Relaxed surfaces of Ca3Pd2Zn2P4 (P-3m1)

Miller indices refer to the conventional cell with roughly a = 4.0 Å, c = 15.2 Å. A slab's termination, or an adsorbate's site, needn't be the most stable one. Unless it was free, the lattice is the bulk crystal's, which may come from another functional.

A (01-13) slab (12 Ca, 16 P, 8 Pd and 8 Zn atoms), relaxed in r2SCAN:
44
Lattice="4.0457 0 0 -2.0229 18.4455 0 0 0 25.65" pbc="T T F"
P 0 13.31 7.91
P 0 8.936 8.041
Zn 2.023 7.724 8.06
Ca 2.023 11.033 8.07
Pd 0 0.452 8.231
Pd 2.023 14.076 8.574
Ca 0 16.398 8.627
P 2.023 5.537 8.903
Ca 0 3.403 9.071
P 2.023 0.913 9.17
Zn 0 6.651 9.646
Zn 0 9.607 10.388
P 2.023 15.322 10.594
Ca 0 12.997 10.887
P 2.023 10.851 10.963
Pd 2.023 2.284 11.084
Ca 2.023 18.406 11.395
Pd 0 16.025 11.606
Ca 2.023 5.374 11.913
P 0 7.564 11.858
P 0 3.069 12.11
Zn 2.023 8.798 12.392
Zn 2.023 11.644 13.258
P 0 17.373 13.54
Ca 2.023 15.068 13.737
P 0 12.878 13.792
Pd 0 4.417 14.044
Ca 2.023 2.036 14.255
Pd 2.023 18.158 14.566
P 2.023 9.591 14.687
Ca 0 7.445 14.763
P 2.023 5.12 15.056
Zn 0 10.835 15.262
Zn 0 13.791 16.004
P 0 1.083 16.48
Ca 0 17.039 16.579
P 2.023 14.905 16.747
Ca 0 4.044 17.023
Pd 2.023 6.366 17.076
Pd 2.023 1.544 17.419
Ca 2.023 9.409 17.58
P 0 11.506 17.609
Zn 2.023 12.718 17.59
P 0 7.132 17.74

A (0001) slab (3 Ca, 4 P, 2 Pd and 2 Zn atoms), relaxed in r2SCAN:
11
Lattice="4.0457 0 0 -2.0229 3.5037 0 0 0 28.3653" pbc="T T F"
Zn 0 2.336 7.722
P 2.023 1.168 8.066
Ca 0 0 9.998
Pd 2.023 1.168 12.106
P 0 2.336 12.06
Ca 0 0 14.183
P 2.023 1.168 16.305
Pd 0 2.336 16.259
Ca 0 0 18.368
P 0 2.336 20.3
Zn 2.023 1.168 20.644

A (01-11) slab (9 Ca, 12 P, 6 Pd and 6 Zn atoms), relaxed in r2SCAN:
33
Lattice="4.0457 0 0 -2.0229 15.5574 0 0 0 27.3363" pbc="T T F"
Pd 2.023 2.361 7.704
P 0 2.596 8.711
Ca 2.023 4.829 9.432
Zn 0 9.173 10.007
P 0 6.841 10.074
Ca 2.023 0.933 10.331
P 2.023 10.311 10.407
Pd 0 3.126 10.99
Zn 2.023 7.618 11.148
Ca 0 12.245 11.181
P 2.023 14.533 11.672
P 2.023 3.407 12.225
Zn 2.023 10.085 12.834
Pd 0 14.816 12.809
Ca 0 5.627 12.853
P 2.023 7.675 13.537
Ca 0 1.578 13.668
P 0 11.038 13.799
Pd 2.023 3.897 14.528
Zn 0 8.629 14.502
Ca 2.023 13.086 14.483
P 0 15.306 15.111
P 0 4.181 15.664
Ca 2.023 6.469 16.155
Zn 0 11.096 16.188
Pd 0 0.03 16.346
P 0 8.403 16.93
Ca 2.023 2.223 17.005
Zn 2.023 9.54 17.329
P 2.023 11.873 17.263
Ca 0 13.885 17.904
P 0 0.56 18.625
Pd 2.023 0.795 19.632

A (10-13) slab (12 Ca, 16 P, 8 Pd and 8 Zn atoms), relaxed in r2SCAN:
44
Lattice="4.0457 0 0 2.0229 18.4455 0 0 0 26.4427" pbc="T T F"
P 2.023 4.089 7.456
Pd 2.023 17.342 8.098
Ca 2.023 1.425 8.592
Zn 4.046 3.83 8.601
P 4.046 12.196 8.782
Ca 2.023 14.465 8.961
P 4.046 16.953 9.106
Zn 2.023 5.642 9.155
Pd 2.023 11.433 9.454
Ca 4.046 9.17 9.563
P 4.046 6.349 10.239
P 4.046 2.228 10.49
Pd 4.046 15.523 10.962
Ca 2.023 17.856 11.303
P 2.023 10.152 11.459
Zn 4.046 4.383 11.738
Zn 2.023 2.115 11.827
Ca 4.046 12.512 11.801
P 2.023 14.84 12.065
Ca 2.023 7.091 12.303
Pd 4.046 9.5 12.501
P 2.023 4.268 13.108
P 2.023 0.202 13.335
Pd 2.023 13.416 13.941
Ca 4.046 15.824 14.14
P 4.046 8.076 14.378
Zn 2.023 2.355 14.616
Ca 2.023 10.403 14.642
Zn 4.046 0.086 14.705
P 4.046 12.763 14.984
Ca 4.046 5.06 15.14
Pd 2.023 7.392 15.481
P 4.046 2.241 15.953
P 2.023 16.566 16.204
Ca 2.023 13.745 16.879
Pd 4.046 11.482 16.989
P 2.023 5.962 17.336
Zn 4.046 17.273 17.288
Ca 4.046 8.451 17.482
P 2.023 10.719 17.661
Zn 4.046 0.64 17.841
Ca 2.023 3.044 17.851
Pd 4.046 5.573 18.344
P 2.023 0.381 18.987

A (01-12) slab (24 Ca, 32 P, 16 Pd and 16 Zn atoms), relaxed in r2SCAN:
88
Lattice="8.0914 0 0 0 16.6991 0 0 0 27.7411" pbc="T T F"
Pd 2.011 2.591 7.691
Pd 6.08 2.591 7.691
Ca 0 0.061 7.879
P 4.046 2.974 8.654
Zn 0 9.666 8.741
P 0 2.797 8.755
Zn 4.046 9.669 8.751
P 2.023 10.854 8.931
P 6.069 10.854 8.931
Ca 2.019 5.288 9.028
Ca 6.073 5.288 9.028
P 0 7.38 9.237
P 4.046 7.385 9.238
Ca 4.046 12.926 9.309
Ca 0 12.898 9.355
P 1.954 15.188 9.396
P 6.137 15.188 9.396
Zn 2.022 8.368 10.149
Zn 6.07 8.368 10.149
Pd 4.046 15.784 10.262
Ca 2.07 1.469 10.614
Ca 6.022 1.469 10.614
Pd 0 15.771 10.593
Pd 4.046 3.825 10.818
Pd 0 3.831 10.865
Zn 2.019 11.104 11.363
Zn 6.073 11.104 11.363
P 2.042 4.385 11.971
P 6.049 4.385 11.971
P 0 12.238 12.144
P 4.046 12.226 12.125
Ca 0 6.71 12.183
Ca 4.046 6.714 12.169
Ca 2.065 14.362 12.379
Ca 6.027 14.362 12.379
P 4.046 0.003 12.469
P 2.019 8.852 12.491
P 6.072 8.852 12.491
P 0 0.075 12.654
Zn 0 9.982 13.221
Zn 4.046 9.961 13.216
Pd 2.058 0.551 13.621
Pd 6.034 0.551 13.621
Ca 0 2.939 13.89
Ca 4.046 2.942 13.851
Pd 1.988 5.33 14.121
Pd 6.104 5.33 14.121
Zn 0 12.619 14.526
Zn 4.046 12.598 14.521
P 4.046 5.806 15.087
P 0 5.878 15.272
P 2.027 13.728 15.25
P 6.065 13.728 15.25
Ca 1.981 8.218 15.363
Ca 6.11 8.218 15.363
P 4.046 10.342 15.597
P 0 10.354 15.616
Ca 0 15.866 15.572
Ca 4.046 15.87 15.558
P 2.004 1.496 15.77
P 6.088 1.496 15.77
Zn 2.027 11.476 16.378
Zn 6.064 11.476 16.378
Pd 4.046 2.05 16.876
Pd 0 2.056 16.923
Ca 1.976 4.412 17.127
Ca 6.115 4.412 17.127
Pd 4.046 6.809 17.148
Pd 0 6.796 17.479
Zn 2.024 14.212 17.592
Zn 6.067 14.212 17.592
P 2.092 7.392 18.345
P 6 7.392 18.345
Ca 0 9.654 18.432
Ca 4.046 9.682 18.386
P 0 15.195 18.503
P 4.046 15.2 18.504
Ca 2.027 0.593 18.713
Ca 6.064 0.593 18.713
P 2.023 11.726 18.81
P 6.069 11.726 18.81
P 4.046 3.084 18.986
Zn 0 12.911 18.99
Zn 4.046 12.914 19.001
P 0 2.907 19.087
Ca 4.046 5.82 19.863
Pd 2.034 3.289 20.05
Pd 6.057 3.289 20.05

A (10-11) slab (9 Ca, 12 P, 6 Pd and 6 Zn atoms), relaxed in r2SCAN:
33
Lattice="4.0457 0 0 2.0229 15.5574 0 0 0 26.792" pbc="T T F"
Ca 4.046 3.955 7.931
Pd 2.023 1.59 8.276
P 2.023 5.508 9.059
P 4.046 1.565 9.37
Zn 2.023 7.668 9.958
Ca 4.046 14.828 10.146
Zn 4.046 5.828 10.459
P 2.023 12.682 10.69
P 4.046 8.395 10.853
Ca 2.023 3.204 11.055
Pd 4.046 0.972 11.644
Pd 4.046 12.218 11.604
Ca 2.023 9.981 12.301
P 4.046 4.709 12.569
P 2.023 0.731 12.894
Zn 4.046 7.211 12.981
Ca 2.023 13.979 13.396
Zn 2.023 5.19 13.811
P 4.046 11.67 13.898
P 2.023 7.692 14.223
Ca 4.046 2.421 14.491
Pd 2.023 11.429 15.148
Pd 2.023 0.183 15.188
Ca 4.046 9.197 15.737
P 2.023 4.006 15.939
P 2.023 15.276 16.102
Zn 2.023 6.573 16.333
Ca 4.046 13.131 16.646
Zn 4.046 4.733 16.834
P 2.023 10.836 17.422
P 4.046 6.893 17.733
Pd 4.046 10.811 18.516
Ca 2.023 8.446 18.861

A (10-10) slab (9 Ca, 12 P, 6 Pd and 6 Zn atoms), relaxed in r2SCAN with the first 15 atoms held:
33
Lattice="4.0457 0 0 0 15.1577 0 0 0 27.8668" pbc="T T F"
Pd 0 2.081 12.182
P 0 5.977 12.182
Zn 0 8.485 12.182
P 0 13.039 12.182
P 2.023 2.119 13.349
Zn 2.023 6.673 13.349
P 2.023 9.181 13.349
Pd 2.023 13.076 13.349
Ca 0 0 14.517
Ca 0 4.18 14.517
Ca 0 10.978 14.517
Pd 2.023 2.081 15.685
P 2.023 5.977 15.685
Zn 2.023 8.485 15.685
P 2.023 13.039 15.685
Ca 0 4.194 7.914
P 2.023 6.038 8.618
Pd 2.023 1.954 8.759
Zn 2.023 8.335 9.14
P 0 2.129 9.826
P 0 9.288 9.841
Zn 0 6.61 9.905
Ca 2.023 4.14 11.07
Ca 2.023 10.987 11.144
Ca 2.023 0.038 11.187
Zn 0 6.89 16.442
P 0 1.897 16.739
P 0 9.18 16.904
Pd 0 13.092 16.891
Ca 2.023 15.129 17.949
Ca 2.023 10.996 17.974
P 0 13.06 19.204
Pd 2.023 13.154 20.223

A (10-10) slab (15 Ca, 20 P, 10 Pd and 10 Zn atoms), relaxed in r2SCAN with the first 15 atoms held:
55
Lattice="4.0457 0 0 0 15.1577 0 0 0 34.8742" pbc="T T F"
Pd 2.023 2.081 15.685
P 2.023 5.977 15.685
Zn 2.023 8.485 15.685
P 2.023 13.039 15.685
P 0 2.119 16.853
Zn 0 6.673 16.853
P 0 9.181 16.853
Pd 0 13.076 16.853
Ca 2.023 0 18.021
Ca 2.023 4.18 18.021
Ca 2.023 10.978 18.021
Pd 0 2.081 19.189
P 0 5.977 19.189
Zn 0 8.485 19.189
P 0 13.039 19.189
Ca 0 4.216 7.906
Pd 2.023 1.964 8.718
P 2.023 6.039 8.657
Zn 2.023 8.33 9.171
P 0 2.142 9.789
P 0 9.279 9.871
Zn 0 6.602 9.955
Ca 2.023 0.041 11.148
Ca 2.023 4.137 11.081
Ca 2.023 10.999 11.135
Pd 0 2.07 12.126
P 0 13.063 12.088
P 0 5.973 12.237
Zn 0 8.492 12.213
Pd 2.023 13.083 13.311
P 2.023 2.11 13.351
Zn 2.023 6.671 13.388
P 2.023 9.189 13.361
Ca 0 4.143 14.542
Ca 0 11.019 14.541
Ca 0 15.151 14.522
P 2.023 9.203 20.313
Pd 2.023 13.061 20.339
P 2.023 2.12 20.431
Zn 2.023 6.67 20.358
Ca 0 10.971 21.513
Ca 0 15.124 21.467
Ca 0 4.172 21.617
P 2.023 5.983 22.681
Zn 2.023 8.648 22.66
P 2.023 12.994 22.669
Pd 2.023 2.084 22.786
Zn 0 6.931 23.386
P 0 1.839 23.792
P 0 9.209 23.907
Pd 0 13.088 23.87
Ca 2.023 10.999 24.983
Ca 2.023 15.095 24.964
P 0 13.056 26.183
Pd 2.023 13.121 27.23

A (20-23) slab (21 Ca, 28 P, 14 Pd and 14 Zn atoms), relaxed in r2SCAN with the first 33 atoms held:
77
Lattice="4.0457 0 0 2.0229 32.0859 0 0 0 28.8332" pbc="T T F"
Zn 2.023 21.008 12.189
P 2.023 0.089 12.352
P 4.046 4.117 12.513
Ca 4.046 18.27 12.476
Pd 4.046 11.59 12.631
Ca 2.023 29.79 12.761
Pd 2.023 15.905 12.892
Ca 2.023 9.224 13.047
P 2.023 23.378 13.01
P 4.046 27.406 13.171
Zn 4.046 6.486 13.334
Zn 2.023 4.392 13.844
P 4.046 15.558 14.007
Ca 4.046 1.654 14.131
P 2.023 19.586 14.168
Pd 2.023 27.059 14.287
Ca 2.023 13.174 14.417
Pd 4.046 31.374 14.547
P 2.023 6.761 14.665
Ca 4.046 24.693 14.703
P 4.046 10.789 14.826
Zn 2.023 21.956 14.989
Zn 4.046 19.861 15.499
P 2.023 31.027 15.662
P 2.023 2.969 15.823
Ca 2.023 17.123 15.786
Pd 2.023 10.442 15.942
Ca 4.046 28.643 16.072
Pd 4.046 14.757 16.202
P 4.046 22.23 16.321
Ca 4.046 8.077 16.358
P 2.023 26.258 16.481
Zn 2.023 5.339 16.645
Ca 4.046 3.837 7.834
Pd 2.023 1.422 7.879
P 4.046 1.25 8.951
P 2.023 5.288 9.132
Ca 2.023 19.281 9.488
Ca 4.046 30.917 9.526
Pd 4.046 16.939 9.628
P 2.023 28.694 9.948
Zn 2.023 7.296 10.366
Zn 4.046 5.445 10.551
P 2.023 16.769 10.701
P 4.046 20.828 10.744
Ca 2.023 2.752 10.843
Pd 4.046 28.15 10.865
Pd 4.046 0.429 11.141
P 4.046 7.918 11.347
Ca 4.046 14.302 11.262
Ca 2.023 26.099 11.523
P 2.023 12.123 11.7
Zn 4.046 22.782 11.971
P 2.023 14.252 17.136
Zn 4.046 3.225 17.185
P 4.046 18.439 17.464
Ca 2.023 0.508 17.58
Ca 4.046 12.032 17.608
Pd 4.046 25.92 17.693
P 4.046 5.665 17.909
Pd 2.023 30.242 17.934
Ca 2.023 23.644 18.024
P 2.023 9.61 18.151
Zn 4.046 20.905 18.303
Zn 2.023 19.064 18.451
P 4.046 29.661 18.822
P 4.046 1.865 19.145
Pd 4.046 9.505 19.218
Ca 2.023 27.516 19.31
Ca 2.023 6.909 19.516
P 2.023 21.064 19.687
P 4.046 25.073 19.88
Zn 2.023 2.708 20.075
Zn 4.046 4.493 20.065
Ca 4.046 22.522 21.026
Pd 2.023 24.905 20.952
P 2.023 4.672 21.305
